Relaxed structures: Fm-3m LiF(100) on R-3m Sr2NBr(0001)

10 cells of LiF(100) on 6 of Sr2NBr(0001), with [001] along [1-210]; the film is strained by +2.8% and −1.1% in the plane and −0.3% along its normal. The learned potential PET-MAD placed the film on the substrate, for up to three pairs of terminations. DFT then relaxed up to 6 Å on each side of the interface, with the rest of the substrate held and the rest of the film rigid, and the same atoms of each slab alone.

The interface (18 Br, 90 F, 90 Li, 18 N and 36 Sr atoms), relaxed in r2SCAN+rVV10:
252
Lattice="-7.8461 0 0 -1.9615 -10.1924 0 0 0 53.76" pbc="T T F"
Br -3.971 -9.086 6.856
Br -5.933 -5.689 6.856
Br -7.894 -2.291 6.856
Sr -3.981 -6.829 8.948
Sr -5.943 -3.432 8.948
Sr -0.058 -0.035 8.948
Sr -5.838 -10.169 9.034
Sr -7.8 -6.772 9.034
Sr -1.915 -3.374 9.034
N -1.947 -7.92 10.318
N -3.909 -4.522 10.318
N -5.87 -1.125 10.318
N -5.902 -7.936 10.366
N -7.864 -4.538 10.366
N -1.979 -1.141 10.366
Sr -7.861 -9.071 11.646
Sr -1.977 -5.674 11.646
Sr -3.938 -2.276 11.646
Sr -3.908 -9.051 11.665
Sr -5.869 -5.654 11.665
Sr -7.831 -2.256 11.665
Br -7.846 -6.795 13.966
Br -3.923 -6.795 13.966
Br -5.885 -3.397 13.966
Br -1.962 -3.397 13.966
Br -3.923 0 13.966
Br 0 0 13.966
Sr -5.885 -7.927 16.275
Sr -1.962 -7.927 16.275
Sr -7.846 -4.53 16.275
Sr -3.923 -4.53 16.275
Sr -5.885 -1.133 16.275
Sr -1.962 -1.133 16.275
N -7.846 -9.06 17.607
N -3.923 -9.06 17.607
N -5.885 -5.662 17.607
N -1.962 -5.662 17.607
N -7.846 -2.265 17.607
N -3.923 -2.265 17.607
Sr -7.846 -6.795 18.94
Sr -3.923 -6.795 18.94
Sr -5.885 -3.397 18.94
Sr -1.962 -3.397 18.94
Sr -3.923 0 18.94
Sr 0 0 18.94
Br -5.885 -7.927 21.249
Br -1.962 -7.927 21.249
Br -7.846 -4.53 21.249
Br -3.923 -4.53 21.249
Br -5.885 -1.133 21.249
Br -1.962 -1.133 21.249
Sr -7.835 -9.053 23.539
Sr -3.939 -9.068 23.524
Sr -5.902 -5.672 23.526
Sr -1.956 -5.656 23.541
Sr -7.867 -2.274 23.519
Sr -3.915 -2.259 23.543
N -9.803 -10.189 24.826
N -3.914 -6.789 24.839
N -5.881 -3.393 24.83
N -7.864 -6.808 24.861
N -1.988 -3.407 24.872
N -3.943 -0.011 24.873
Sr -1.998 -7.952 26.143
Sr -5.944 -1.165 26.139
Sr -5.838 -7.909 26.219
Sr -3.977 -4.556 26.155
Sr -7.814 -4.503 26.208
Sr -1.921 -1.104 26.217
Br -3.842 -9.029 28.29
Br -5.899 -5.653 28.267
Br -7.811 -2.242 28.275
F -1.336 -5.556 31.047
F -3.296 -3.519 31.047
F -9.174 -9.621 31.064
F -5.283 -9.636 31.136
Li -3.306 -9.632 31.106
F -7.224 -7.597 31.077
Li -5.25 -7.585 31.146
F -3.287 -7.566 31.134
Li -7.2 -5.55 31.139
F -7.211 -3.541 31.149
Li -1.322 -3.506 31.145
Li -7.231 -1.487 31.099
F -5.253 -1.479 31.055
F -1.356 -1.474 31.128
Li -7.22 -9.629 31.178
Li -9.184 -7.593 31.175
F -5.234 -5.554 31.209
Li -3.299 -5.563 31.19
Li -5.265 -3.535 31.165
Li -3.297 -1.466 31.178
Li -9.189 -9.639 33.075
F -7.23 -9.635 33.101
Li -5.256 -9.627 33.089
F -3.293 -9.629 33.093
F -9.175 -7.592 33.098
Li -7.215 -7.589 33.087
F -5.262 -7.601 33.111
Li -3.298 -7.598 33.091
F -7.23 -5.564 33.107
Li -5.257 -5.558 33.114
Li -1.328 -5.551 33.087
F -3.277 -5.544 33.117
Li -7.218 -3.517 33.088
F -5.248 -3.502 33.109
Li -3.294 -3.515 33.09
F -1.342 -3.521 33.094
F -7.216 -1.472 33.085
Li -5.266 -1.481 33.081
F -3.306 -1.485 33.103
Li -1.332 -1.471 33.08
F -9.183 -9.632 35.074
Li -7.223 -9.633 35.073
F -5.258 -9.635 35.076
Li -3.295 -9.632 35.071
Li -9.18 -7.595 35.073
F -7.22 -7.596 35.078
Li -5.258 -7.598 35.077
F -3.295 -7.594 35.077
Li -7.222 -5.557 35.076
F -5.257 -5.554 35.079
Li -3.291 -5.553 35.079
F -1.332 -5.554 35.081
F -7.22 -3.514 35.073
Li -5.256 -3.511 35.076
F -3.295 -3.514 35.081
Li -1.335 -3.516 35.073
Li -7.22 -1.475 35.07
F -5.261 -1.476 35.077
Li -3.298 -1.478 35.074
F -1.334 -1.478 35.071
Li -9.181 -9.632 37.057
F -7.219 -9.632 37.057
Li -5.258 -9.632 37.057
F -3.296 -9.632 37.057
F -9.181 -7.593 37.057
Li -7.219 -7.593 37.057
F -5.258 -7.593 37.057
Li -3.296 -7.593 37.057
F -7.219 -5.555 37.057
Li -5.258 -5.555 37.057
F -3.296 -5.555 37.057
Li -1.335 -5.555 37.057
Li -7.219 -3.516 37.057
F -5.258 -3.516 37.057
Li -3.296 -3.516 37.057
F -1.335 -3.516 37.057
F -7.219 -1.478 37.057
Li -5.258 -1.478 37.057
F -3.296 -1.478 37.057
Li -1.335 -1.478 37.057
F -9.181 -9.632 39.034
Li -7.219 -9.632 39.034
F -5.258 -9.632 39.034
Li -3.296 -9.632 39.034
Li -9.181 -7.593 39.034
F -7.219 -7.593 39.034
Li -5.258 -7.593 39.034
F -3.296 -7.593 39.034
Li -7.219 -5.555 39.034
F -5.258 -5.555 39.034
Li -3.296 -5.555 39.034
F -1.335 -5.555 39.034
F -7.219 -3.516 39.034
Li -5.258 -3.516 39.034
F -3.296 -3.516 39.034
Li -1.335 -3.516 39.034
Li -7.219 -1.478 39.034
F -5.258 -1.478 39.034
Li -3.296 -1.478 39.034
F -1.335 -1.478 39.034
Li -9.181 -9.632 41.012
F -7.219 -9.632 41.012
Li -5.258 -9.632 41.012
F -3.296 -9.632 41.012
F -9.181 -7.593 41.012
Li -7.219 -7.593 41.012
F -5.258 -7.593 41.012
Li -3.296 -7.593 41.012
F -7.219 -5.555 41.012
Li -5.258 -5.555 41.012
F -3.296 -5.555 41.012
Li -1.335 -5.555 41.012
Li -7.219 -3.516 41.012
F -5.258 -3.516 41.012
Li -3.296 -3.516 41.012
F -1.335 -3.516 41.012
F -7.219 -1.478 41.012
Li -5.258 -1.478 41.012
F -3.296 -1.478 41.012
Li -1.335 -1.478 41.012
F -9.181 -9.632 42.99
Li -7.219 -9.632 42.99
F -5.258 -9.632 42.99
Li -3.296 -9.632 42.99
Li -9.181 -7.593 42.99
F -7.219 -7.593 42.99
Li -5.258 -7.593 42.99
F -3.296 -7.593 42.99
Li -7.219 -5.555 42.99
F -5.258 -5.555 42.99
Li -3.296 -5.555 42.99
F -1.335 -5.555 42.99
F -7.219 -3.516 42.99
Li -5.258 -3.516 42.99
F -3.296 -3.516 42.99
Li -1.335 -3.516 42.99
Li -7.219 -1.478 42.99
F -5.258 -1.478 42.99
Li -3.296 -1.478 42.99
F -1.335 -1.478 42.99
Li -9.177 -9.629 44.981
F -7.218 -9.633 44.97
Li -5.254 -9.629 44.981
F -3.295 -9.633 44.97
F -9.179 -7.594 44.97
Li -7.215 -7.591 44.981
F -5.256 -7.594 44.97
Li -3.292 -7.591 44.981
F -7.218 -5.556 44.97
Li -5.254 -5.552 44.981
F -3.295 -5.556 44.97
Li -1.331 -5.552 44.981
Li -7.215 -3.514 44.981
F -5.256 -3.517 44.97
Li -3.292 -3.514 44.981
F -1.333 -3.517 44.97
F -7.218 -1.479 44.97
Li -5.254 -1.475 44.981
F -3.295 -1.479 44.97
Li -1.331 -1.475 44.981
Li -7.217 -9.633 46.908
Li -3.294 -9.633 46.908
Li -9.178 -7.595 46.908
Li -5.255 -7.595 46.908
Li -7.217 -5.556 46.908
Li -3.294 -5.556 46.908
Li -5.255 -3.518 46.908
Li -1.332 -3.518 46.908
Li -7.217 -1.479 46.908
Li -3.294 -1.479 46.908
F -9.178 -9.632 46.989
F -5.255 -9.632 46.989
F -7.216 -7.593 46.989
F -3.293 -7.593 46.989
F -5.255 -5.555 46.989
F -1.332 -5.555 46.989
F -7.216 -3.516 46.989
F -3.293 -3.516 46.989
F -5.255 -1.478 46.989
F -1.332 -1.478 46.989

The strained slab of Fm-3m LiF(100) alone (90 F and 90 Li atoms), relaxed in r2SCAN+rVV10:
180
Lattice="-7.8461 0 0 -1.9615 -10.1924 0 0 0 30.24" pbc="T T F"
F -9.186 -9.632 7.181
Li -7.225 -9.632 7.241
F -5.262 -9.631 7.181
Li -3.3 -9.634 7.24
Li -9.185 -7.593 7.241
F -7.224 -7.593 7.181
Li -5.262 -7.596 7.24
F -3.301 -7.592 7.181
Li -7.223 -5.554 7.24
F -5.263 -5.554 7.181
Li -3.301 -5.558 7.241
F -1.339 -5.554 7.181
F -7.224 -3.516 7.181
Li -5.262 -3.517 7.241
F -3.301 -3.515 7.181
Li -1.34 -3.519 7.24
Li -7.224 -1.479 7.24
F -5.263 -1.478 7.181
Li -3.3 -1.48 7.239
F -1.339 -1.477 7.18
Li -9.186 -9.633 9.174
F -7.225 -9.631 9.184
Li -5.263 -9.635 9.171
F -3.301 -9.631 9.185
F -9.186 -7.592 9.185
Li -7.223 -7.593 9.172
F -5.263 -7.593 9.185
Li -3.303 -7.596 9.173
F -7.224 -5.554 9.185
Li -5.263 -5.556 9.173
F -3.302 -5.554 9.185
Li -1.34 -5.556 9.174
Li -7.225 -3.516 9.174
F -5.263 -3.515 9.185
Li -3.302 -3.516 9.173
F -1.34 -3.515 9.185
F -7.225 -1.477 9.185
Li -5.264 -1.479 9.172
F -3.301 -1.477 9.184
Li -1.34 -1.48 9.173
F -9.187 -9.63 11.163
Li -7.225 -9.629 11.164
F -5.264 -9.63 11.164
Li -3.303 -9.631 11.163
Li -9.188 -7.593 11.164
F -7.225 -7.592 11.164
Li -5.264 -7.594 11.164
F -3.302 -7.592 11.164
Li -7.225 -5.554 11.163
F -5.264 -5.553 11.164
Li -3.303 -5.553 11.164
F -1.341 -5.553 11.164
F -7.225 -3.515 11.163
Li -5.264 -3.515 11.164
F -3.302 -3.514 11.164
Li -1.341 -3.515 11.165
Li -7.225 -1.476 11.164
F -5.264 -1.476 11.164
Li -3.303 -1.477 11.165
F -1.341 -1.476 11.164
Li -9.188 -9.63 13.145
F -7.226 -9.63 13.145
Li -5.265 -9.63 13.145
F -3.303 -9.63 13.145
F -9.188 -7.591 13.145
Li -7.226 -7.591 13.145
F -5.265 -7.591 13.145
Li -3.303 -7.591 13.145
F -7.226 -5.553 13.145
Li -5.265 -5.553 13.145
F -3.303 -5.553 13.145
Li -1.341 -5.553 13.145
Li -7.226 -3.514 13.145
F -5.265 -3.514 13.145
Li -3.303 -3.514 13.145
F -1.341 -3.514 13.145
F -7.226 -1.476 13.145
Li -5.265 -1.476 13.145
F -3.303 -1.476 13.145
Li -1.341 -1.476 13.145
F -9.188 -9.63 15.123
Li -7.226 -9.63 15.123
F -5.265 -9.63 15.123
Li -3.303 -9.63 15.123
Li -9.188 -7.591 15.123
F -7.226 -7.591 15.123
Li -5.265 -7.591 15.123
F -3.303 -7.591 15.123
Li -7.226 -5.553 15.123
F -5.265 -5.553 15.123
Li -3.303 -5.553 15.123
F -1.341 -5.553 15.123
F -7.226 -3.514 15.123
Li -5.265 -3.514 15.123
F -3.303 -3.514 15.123
Li -1.341 -3.514 15.123
Li -7.226 -1.476 15.123
F -5.265 -1.476 15.123
Li -3.303 -1.476 15.123
F -1.341 -1.476 15.123
Li -9.188 -9.63 17.101
F -7.226 -9.63 17.101
Li -5.265 -9.63 17.101
F -3.303 -9.63 17.101
F -9.188 -7.591 17.101
Li -7.226 -7.591 17.101
F -5.265 -7.591 17.101
Li -3.303 -7.591 17.101
F -7.226 -5.553 17.101
Li -5.265 -5.553 17.101
F -3.303 -5.553 17.101
Li -1.341 -5.553 17.101
Li -7.226 -3.514 17.101
F -5.265 -3.514 17.101
Li -3.303 -3.514 17.101
F -1.341 -3.514 17.101
F -7.226 -1.476 17.101
Li -5.265 -1.476 17.101
F -3.303 -1.476 17.101
Li -1.341 -1.476 17.101
F -9.188 -9.63 19.078
Li -7.226 -9.63 19.078
F -5.265 -9.63 19.078
Li -3.303 -9.63 19.078
Li -9.188 -7.591 19.078
F -7.226 -7.591 19.078
Li -5.265 -7.591 19.078
F -3.303 -7.591 19.078
Li -7.226 -5.553 19.078
F -5.265 -5.553 19.078
Li -3.303 -5.553 19.078
F -1.341 -5.553 19.078
F -7.226 -3.514 19.078
Li -5.265 -3.514 19.078
F -3.303 -3.514 19.078
Li -1.341 -3.514 19.078
Li -7.226 -1.476 19.078
F -5.265 -1.476 19.078
Li -3.303 -1.476 19.078
F -1.341 -1.476 19.078
Li -9.184 -9.627 21.07
F -7.224 -9.631 21.058
Li -5.261 -9.627 21.07
F -3.301 -9.631 21.058
F -9.186 -7.592 21.058
Li -7.222 -7.589 21.07
F -5.263 -7.592 21.058
Li -3.299 -7.589 21.07
F -7.224 -5.554 21.058
Li -5.261 -5.55 21.07
F -3.302 -5.554 21.058
Li -1.338 -5.55 21.07
Li -7.222 -3.512 21.07
F -5.263 -3.515 21.058
Li -3.299 -3.512 21.07
F -1.34 -3.515 21.058
F -7.224 -1.477 21.058
Li -5.261 -1.473 21.07
F -3.301 -1.477 21.058
Li -1.338 -1.473 21.07
Li -7.224 -9.631 22.996
Li -3.3 -9.631 22.996
Li -9.185 -7.593 22.996
Li -5.262 -7.593 22.996
Li -7.224 -5.554 22.996
Li -3.3 -5.554 22.996
Li -5.262 -3.515 22.996
Li -1.339 -3.515 22.996
Li -7.224 -1.477 22.996
Li -3.3 -1.477 22.996
F -9.185 -9.63 23.077
F -5.262 -9.63 23.077
F -7.223 -7.591 23.077
F -3.3 -7.591 23.077
F -5.262 -5.553 23.077
F -1.339 -5.553 23.077
F -7.223 -3.514 23.077
F -3.3 -3.514 23.077
F -5.262 -1.476 23.077
F -1.339 -1.476 23.077
